Relaxed structures: amorphous La72Ti19Y9 oxide

A learned potential made each cell by melting and quenching, and DFT then relaxed it at 0 K.

A cell of the glass, with its volume free (La28O62Ti7Y4), relaxed in r2SCAN+rVV10:
101
Lattice="11.694 0 0 0 11.694 0 0 0 11.694" pbc="T T T"
O 0.89 4.812 0.125
La 2.243 10.23 0.181
O 7.227 10.084 0.286
O 4.006 0.17 0.643
Ti 2.466 4.152 0.657
O 10.07 0.11 0.859
La 5.43 5.461 0.937
O 1.067 8.431 1.113
La 10.486 5.776 1.303
O 9.443 7.928 1.344
O 4.464 2.96 1.459
O 9.361 3.485 1.481
La 5.27 9.523 1.496
Ti 2.928 1.428 1.635
La 7.843 0.23 1.696
O 6.36 7.47 1.675
O 1.455 0.298 1.775
La 10.797 9.75 1.762
La 11.147 2.026 1.872
O 3.144 5.445 1.872
O 1.736 3.008 2.14
O 6.18 4.375 3.108
O 0.394 5.913 3.132
O 3.472 9.65 3.108
Ti 5.148 2.769 3.193
O 9.163 5.784 3.246
O 9.279 1.25 3.343
O 3.665 1.322 3.309
La 1.809 7.891 3.319
La 8.051 7.959 3.348
O 6.558 1.675 3.408
O 6.477 10.147 3.465
O 0.521 9.883 3.645
O 9.325 10.017 3.577
La 8.442 3.456 3.686
La 2.251 4.524 3.851
La 2.066 11.467 4.474
O 11.018 3.368 4.579
O 4.322 3.558 4.745
O 3.493 6.66 4.776
La 7.87 11.575 4.859
La 10.633 5.964 5.026
La 4.748 9.136 5.034
O 0.495 7.669 5.347
O 6.528 7.664 5.299
La 5.559 5.586 5.39
O 9.394 7.875 5.425
Y 10.924 9.527 5.453
O 1.931 2.331 5.661
O 8.091 4.819 5.789
Ti 0.446 3.316 6.003
O 1.129 4.987 5.973
O 2.716 9.439 6.112
O 0.353 11.43 6.086
O 8.323 2.037 6.187
O 3.789 0.339 6.519
O 9.114 10.648 6.56
Y 3.945 2.49 6.674
O 6.126 10.359 6.658
Ti 7.784 3.571 7.034
La 2.095 7.033 6.955
O 5.919 3.765 7.098
La 7.958 8.565 7.101
La 10.344 0.959 7.254
O 11.266 3.192 7.575
O 4.561 6.565 7.601
Ti 5.004 11.381 7.699
O 11.465 9.158 7.785
La 1.705 10.554 8.029
O 5.844 1.024 8.534
O 8.591 4.119 8.57
O 3.473 3.055 8.683
O 9.35 7.56 8.72
O 0.571 0.844 8.846
O 0.806 5.518 8.963
O 2.363 8.205 8.963
La 5.135 4.873 9.144
O 4.022 10.659 9.053
Y 10.284 5.69 9.171
O 6.888 9.095 9.189
O 9.242 1.03 9.32
La 4.704 8.313 9.388
Ti 10.834 8.856 9.471
La 1.178 3.143 9.554
La 7.545 11.23 9.85
O 9.554 9.959 10.152
O 0.499 10.077 10.315
Y 10.903 0.288 10.498
O 5.999 6.653 10.517
O 11.145 7.392 10.548
La 4.85 1.878 10.79
La 1.725 6.909 10.829
La 8.572 3.135 10.882
O 6.219 3.787 10.921
O 3.474 5.006 10.962
O 9.157 5.484 11.013
La 8.022 7.825 11.043
O 11.118 2.369 11.151
O 7.114 1.227 11.471
O 2.579 2.367 11.49
O 3.763 8.563 11.563

A cell of the glass, with its volume free (La27O61Ti8Y3), relaxed in r2SCAN+rVV10:
99
Lattice="11.4193 0 0 0 11.4193 0 0 0 11.4193" pbc="T T T"
La 9.82 0.516 0.171
O 0.492 6.386 0.186
O 11.307 3.383 0.305
O 3.422 0.181 0.351
O 3.415 7.925 0.375
O 7.576 3.927 0.65
O 9.593 7.823 0.743
La 9.502 5.425 0.783
La 5.953 5.626 0.965
La 6.097 11.345 1.119
Ti 1.662 0.367 1.196
O 5.668 9.014 1.427
O 8.252 1.055 1.811
O 4.226 4.258 1.758
O 2.309 1.941 1.874
O 1.595 4.664 1.895
La 0.302 8.199 1.858
O 5.503 1.987 2.032
O 11.318 0.75 2.25
O 1.794 10.223 2.23
O 7.847 6.192 2.269
La 7.913 8.471 2.265
Y 7.417 2.949 2.636
Ti 3.128 5.546 2.6
La 0.231 3.041 2.831
O 4.771 6.609 2.804
O 2.137 7.112 2.823
O 9.472 3.869 2.872
La 3.812 8.847 2.875
O 10.01 9.541 2.976
O 10.706 6.857 3.484
La 3.858 2.505 3.6
O 4.556 11.192 3.652
La 9.204 0.243 3.767
O 7.185 10.359 3.933
O 6.615 4.39 4.257
O 3.18 4.91 4.298
La 0.996 11.086 4.422
La 8.99 5.506 4.538
O 8.456 7.819 4.538
O 0.755 8.776 4.491
Ti 10.336 8.436 4.642
O 7.365 1.51 4.654
Ti 5.934 0.116 4.794
O 1.825 1.911 4.891
Y 5.145 6.095 4.992
O 10.663 1.681 5.139
O 0.132 4.451 5.144
O 3.629 7.798 5.105
La 1.473 6.63 5.203
O 4.863 1.692 5.597
O 10.092 10.171 5.592
Ti 0.433 2.933 6.056
O 10.566 7.378 6.235
La 6.593 3.214 6.3
La 7.721 9.074 6.331
O 2.249 10.392 6.279
O 6.022 7.49 6.408
O 5.913 10.557 6.352
O 4.967 4.871 6.885
O 8.194 5.053 6.93
La 2.995 1.079 7.009
La 4.017 8.847 7.124
La 9.565 1.037 7.322
O 1.888 3.196 7.298
O 10.671 3.197 7.49
O 2.151 6.821 7.563
O 0.454 0.696 7.745
La 0.159 9.656 7.653
O 7.385 1.711 7.947
La 10.36 5.602 8.083
O 9.314 10.328 8.292
La 3.176 4.782 8.383
O 4.276 11.102 8.373
La 6.453 6.33 8.529
O 7.088 8.684 8.558
La 6.604 11.104 8.99
O 11.08 7.952 9.146
Y 0.518 2.314 9.332
O 4.347 7.526 9.277
O 2.127 9.775 9.357
O 2.795 1.545 9.506
O 0.704 4.67 9.453
O 9.729 1.811 9.728
O 5.581 4.376 9.822
O 8.781 5.723 9.799
La 7.603 3.158 9.882
La 1.894 7.488 9.914
Ti 3.242 11.113 9.933
La 8.887 8.484 10.044
O 4.975 10.133 10.494
O 6.136 1.408 10.6
O 2.884 4.594 10.777
O 6.535 7.327 10.927
O 0.734 0.383 11.047
Ti 4.975 8.384 10.977
O 8.031 10.414 11.179
La 4.171 2.63 11.38
Ti 1.149 4.697 11.411

A cell of the glass, with its volume free (La28O62Ti7Y4), relaxed in r2SCAN+rVV10:
101
Lattice="11.5628 0 0 0 11.5628 0 0 0 11.5628" pbc="T T T"
Ti 10.455 8.532 0.04
O 10.62 6.65 0.071
O 0.607 4.271 0.399
O 9.726 10.058 0.792
O 0.736 0.039 0.903
La 2.39 9.879 0.864
O 7.236 6.928 1.045
La 8.424 0.49 1.285
La 4.719 6.869 1.351
O 0.356 8.534 1.376
Ti 4.27 1.715 1.62
Y 0.755 2.165 1.56
O 6.039 2.412 1.748
O 2.703 5.763 1.671
O 10.039 2.714 1.753
O 2.826 2.864 1.766
La 0.464 6.035 1.846
O 7.034 9.601 1.761
O 3.907 11.515 1.758
La 7.471 4.557 2.117
Ti 7.712 7.987 2.605
O 3.402 8.646 2.694
O 5.379 5.247 2.997
La 11.126 10.335 3.02
La 5.24 10.11 3.198
O 6.802 0.365 3.319
O 9.436 0.301 3.416
O 0.569 1.081 3.43
O 8.238 6.309 3.53
O 9.117 8.878 3.542
O 0.683 3.939 3.582
O 6.156 7.918 3.563
O 4.301 1.99 3.741
La 3.348 4.267 3.673
Ti 6.171 1.888 3.995
La 10.076 2.478 4.033
O 7.533 3.144 4.135
La 2.739 8.14 4.842
O 0.494 8.891 4.797
Y 6.234 6.04 4.924
O 1.859 5.922 4.994
La 1.95 1.207 5.197
La 8.231 11.076 5.243
O 10.415 4.99 5.341
La 9.698 7.362 5.33
O 3.258 10.625 5.258
Ti 0.65 4.503 5.397
O 5.976 10.142 5.517
O 6.06 1.156 5.727
O 4.828 4.56 5.708
O 10.969 11.411 5.695
O 2.282 3.455 5.898
O 11.475 2.567 6.036
O 4.662 7.246 6.065
O 8.565 9.117 6.446
Ti 4.632 11.189 6.371
O 7.773 6.309 6.526
O 8.905 1.507 6.555
O 3.707 1.135 6.968
Ti 10.654 1.07 7.045
La 0.677 9.755 6.978
La 5.355 2.907 7.216
La 3.117 5.613 7.216
La 6.394 8.467 7.181
La 9.13 4.168 7.304
O 2.166 8.02 7.383
O 0.735 4.966 7.468
O 10.796 7.923 7.46
O 1.055 0.657 7.712
O 4.511 10.222 7.901
Y 1.246 2.885 8.102
O 10.149 11.179 8.3
O 10.553 2.487 8.522
O 3.391 3.577 8.649
O 7.25 3.641 8.613
Y 9.363 9.168 8.575
O 7.43 10.176 8.768
La 7.997 0.806 9.021
O 5.668 1.379 8.951
La 0.137 6.612 9.147
O 9.684 5.303 9.204
La 3.509 0.704 9.349
O 5.896 7.642 9.322
La 3.544 8.395 9.331
O 2.432 6.27 9.711
O 11.278 9.051 10.047
O 2.342 10.363 10.068
La 0.04 0.115 10.225
La 7.579 6.094 10.239
O 1.313 2.178 10.274
O 8.729 8.202 10.439
O 9.562 1.23 10.823
La 6.191 2.878 10.777
La 10.23 3.515 10.834
La 6.684 9.48 10.979
O 6.944 0.248 11.119
La 2.865 4.229 11.06
O 4.135 1.965 11.327
O 5.224 4.968 11.329
O 8.101 4.147 11.498
O 4.376 8.82 11.516

A cell of the glass, with its volume free (La27O59Ti7Y3), relaxed in r2SCAN+rVV10:
96
Lattice="11.5493 0 0 0 11.5493 0 0 0 11.5493" pbc="T T T"
O 1.643 1.647 0.171
O 9.906 2.724 0.212
O 8.155 10.605 0.219
O 5.805 4.814 0.251
O 3.963 2.874 0.353
La 5.662 7.112 0.72
O 11.045 0.099 0.994
O 10.713 8.561 0.956
La 8.098 4.33 1.125
O 3.608 0.032 1.226
La 5.766 10.701 1.31
O 2.373 8.034 1.543
La 1.363 10.297 1.524
Ti 2.85 1.64 1.629
La 0.449 6.538 1.608
Ti 4.906 3.867 1.743
O 1.179 4.205 1.799
O 7.705 6.612 1.816
La 11.153 2.429 2.177
O 6.472 3.12 2.256
La 9.507 10.583 2.324
O 4.426 5.533 2.433
O 5.512 8.701 2.731
O 1.583 1.056 2.844
O 3.729 2.792 2.838
O 9.279 3.712 3.009
O 7.161 11.279 3.119
Ti 8.592 7.11 3.324
O 10.262 6.445 3.364
O 0.131 10.052 3.495
O 9.944 0.879 3.701
O 8.775 8.842 3.696
La 3.565 7.344 3.761
O 1.463 6.488 3.87
La 7.723 1.964 4.107
La 2.302 4.031 4.26
O 0.149 3.204 4.59
La 6.633 9.623 4.675
La 0.299 0.544 4.93
Y 10.145 4.679 4.859
O 7.861 6.568 4.907
La 0.038 8.238 4.891
O 5.734 2.905 5.067
O 3.889 5.528 5.441
O 4.618 10.808 5.366
O 2.301 8.897 5.562
O 8.41 3.725 5.671
O 2.456 2.021 5.845
La 6.239 4.965 5.774
O 10.269 6.653 6.225
O 5.019 8.25 6.168
O 7.529 0.857 6.341
Ti 3.797 9.53 6.349
O 11.212 10.162 6.333
La 4.694 1.427 6.351
O 8.18 9.049 6.461
Ti 8.601 7.349 6.777
O 10.499 1.502 6.997
O 1.114 4.956 7.06
La 9.21 11.002 7.398
Y 8.406 2.623 7.519
La 1.009 2.655 7.535
O 7.018 6.66 7.467
La 3.181 5.894 7.662
O 6.518 3.963 7.941
La 1.039 9.913 8.197
O 3.681 9.92 8.157
O 9.52 4.373 8.375
O 1.544 7.631 8.445
O 4.616 1.399 8.619
La 11.328 6.067 8.585
O 9.287 7.355 8.565
O 1.505 0.626 8.802
La 5.848 8.561 8.844
O 3.203 4.008 9.019
O 7.484 10.274 9.126
Y 7.764 5.638 9.249
O 10.536 10.233 9.341
O 8.817 1.153 9.388
O 4.426 6.864 9.499
O 0.047 3.317 9.701
La 5.424 3.152 9.877
La 3.507 0.098 10.103
Ti 9.814 3.771 10.239
Ti 7.631 0.074 10.308
O 7.87 3.656 10.32
La 11.224 0.781 10.417
O 7.216 7.399 10.502
La 2.685 7.961 10.641
La 9.336 8.641 10.692
O 1.735 10.079 10.668
O 9.786 5.477 10.842
O 6.062 0.739 10.896
O 1.182 6.157 10.879
La 1.95 3.963 11.011
O 4.906 9.271 11.076

A cell of the glass, with its volume free (La27O59Ti7Y3), relaxed in r2SCAN+rVV10:
96
Lattice="11.4689 0 0 0 11.4689 0 0 0 11.4689" pbc="T T T"
La 3.329 0.262 0.285
Ti 8.052 1.841 0.595
O 8.949 9.181 0.745
O 8.842 6.001 0.837
Y 1.056 6.136 0.772
O 4.872 4.675 0.908
O 0.316 3.986 1.054
O 9.708 1.836 1.233
La 0.549 9.412 1.38
La 6.495 10.15 1.443
O 7.451 3.351 1.515
O 2.494 7.756 1.477
O 5.211 8.19 1.772
O 7.31 0.809 1.966
O 2.794 2.545 2.023
O 4.673 11.377 2.35
La 9.511 4.281 2.393
O 11.313 7.145 2.379
O 2.047 10.757 2.363
La 5.367 2.401 2.497
Ti 1.283 3.555 2.519
La 4.407 6.084 2.569
O 2.193 5.233 2.71
La 9.23 7.87 2.894
La 3.673 9.314 3.231
O 0.383 2.102 3.3
O 10.664 10.017 3.303
La 9.19 0.357 3.498
O 7.768 9.677 3.494
O 8.13 5.82 3.555
O 5.687 4.487 3.763
O 11.425 4.503 3.811
La 2.344 1.05 3.963
Y 0.989 6.391 4.317
O 9.004 2.907 4.43
O 4.33 2.084 4.664
O 5.624 6.954 4.712
O 2.106 8.323 4.669
Ti 6.821 5.561 4.786
O 7.022 1.054 4.93
O 10.799 7.596 5.156
O 4.814 9.559 5.322
Y 11.127 2.978 5.376
La 0.382 9.93 5.37
O 10.4 0.631 5.505
Ti 7.66 2.585 5.608
La 6.975 8.883 5.592
O 1.718 2.521 5.869
O 2.505 11.213 5.873
O 2.304 5.76 6.004
O 8.132 6.796 6.031
La 4.972 0.284 6.08
O 6.827 4.161 6.116
La 3.777 3.85 6.345
La 3.687 7.686 6.543
O 9.247 9.284 6.515
Ti 9.723 7.521 6.597
O 10.814 4.632 6.82
O 8.205 2.122 7.286
O 4.664 5.739 7.442
La 9.522 0.111 7.588
O 0.273 10.788 7.618
O 5.992 7.953 7.688
O 4.349 1.7 7.82
O 6.704 11.056 7.788
La 1.783 1.341 7.864
O 10.733 7.37 8.142
O 2.424 3.74 8.343
La 9.247 4.06 8.32
La 1.119 5.625 8.311
O 10.855 1.952 8.543
Ti 6.05 6.143 8.547
O 2.423 7.944 8.495
O 7.924 5.958 8.962
La 6.274 1.751 9.211
La 0.675 9.264 9.241
La 6.675 9.398 9.3
O 5.768 4.236 9.351
O 9.237 9.529 9.455
O 10.794 4.877 9.903
O 5.72 6.969 10.151
O 1.991 1.753 10.407
O 8.197 2.842 10.42
La 3.56 3.733 10.448
La 9.58 7.018 10.374
O 2.461 5.772 10.609
O 7.869 0.132 10.843
La 11.248 2.326 10.784
O 5.117 10.062 10.823
La 3.629 7.994 10.881
O 2.193 9.894 10.907
O 0.152 7.77 11.028
Ti 9.323 10.469 10.991
O 10.989 11.101 11.089
O 5.144 1.86 11.234
La 6.898 4.929 11.333

A cell of the glass, with its volume free (La28O62Ti7Y4), relaxed in r2SCAN+rVV10:
101
Lattice="11.6394 0 0 0 11.6394 0 0 0 11.6394" pbc="T T T"
O 9.823 0.631 0.014
Ti 3.57 4.154 0.08
O 7.715 4.636 0.408
O 5.055 5.125 0.469
O 1.421 7.569 0.511
La 2.78 10.829 0.558
O 6.185 11.412 0.736
La 3.861 7.265 0.786
La 10.867 10.352 0.756
O 4.866 2.467 0.984
La 9.023 7.095 1.167
O 8.248 9.611 1.161
O 6.461 7.464 1.292
O 0.899 0.692 1.448
Ti 6.396 9.322 1.391
O 2.354 4.242 1.473
O 4.478 9.449 1.507
La 10.451 2.125 1.728
Ti 5.482 0.986 1.873
O 10.942 5.865 1.883
Y 6.577 3.874 2.085
O 10.501 8.707 2.265
La 2.281 2.203 2.645
O 1.838 9.867 2.612
O 3.965 0.401 2.68
La 0.866 7.71 2.81
O 9.826 0.037 3.005
O 8.769 3.455 2.952
O 3.476 7.288 3.072
O 6.472 1.758 3.181
O 6.476 9.462 3.255
O 8.564 6.932 3.429
O 0.199 2.512 3.579
O 5.475 4.869 3.626
La 8.887 9.559 3.716
La 3.967 9.745 3.899
La 0.386 11.231 3.948
La 10.182 5.128 4.087
La 6.353 6.968 4.122
La 3.148 5.345 4.346
O 0.871 6.104 4.546
La 8.815 1.741 4.687
O 2.988 3.06 4.699
O 11.168 9.272 4.986
O 2.108 0.361 5.228
La 4.969 1.893 5.354
O 5.313 8.468 5.618
O 10.774 0.661 5.743
O 2.696 8.549 5.701
O 4.796 11.313 5.835
O 10.099 3.456 5.859
La 0.783 2.391 6.029
O 8.182 8.873 6.028
O 7.057 2.746 6.086
O 7.37 6.151 6.12
O 10.063 6.341 6.153
O 8.014 11.591 6.16
O 4.313 5.948 6.311
La 0.569 7.556 6.506
Y 6.376 10.164 6.727
Ti 8.62 7.308 6.833
Ti 3.933 7.755 6.781
La 10.235 10.448 7.028
Y 6.326 4.575 7.22
O 1.015 4.418 7.326
La 2.623 11.091 7.291
O 4.714 2.844 7.616
La 10.414 4.639 7.828
O 10.163 8.23 7.846
O 0.896 9.692 7.766
La 8.217 1.632 7.941
O 1.357 1.191 8.03
O 2.582 7.163 7.988
O 4.586 9.151 8.025
La 3.046 4.768 8.446
O 7.877 4.139 8.717
O 8.144 7.069 8.652
O 10.152 2.611 8.833
O 6.333 11.135 8.803
O 5.276 5.438 8.988
O 9.606 11.536 8.95
O 11.617 6.579 9.289
Ti 9.904 7.376 9.529
La 5.092 1.712 9.689
Ti 4.95 9.824 9.719
La 1.438 8.454 9.79
La 11.598 1.155 9.878
O 3.919 11.39 10.001
O 7.417 1.766 10.219
O 3.285 2.994 10.326
La 6.711 6.148 10.432
Y 8.853 3.478 10.616
O 9.518 5.848 10.591
O 3.565 8.888 10.626
O 6.288 9.096 10.735
La 7.982 11.051 10.678
O 2.737 5.522 10.763
O 10.02 8.617 10.807
O 0.933 10.561 10.797
O 11.035 3.252 11.379
La 0.411 5.366 11.566
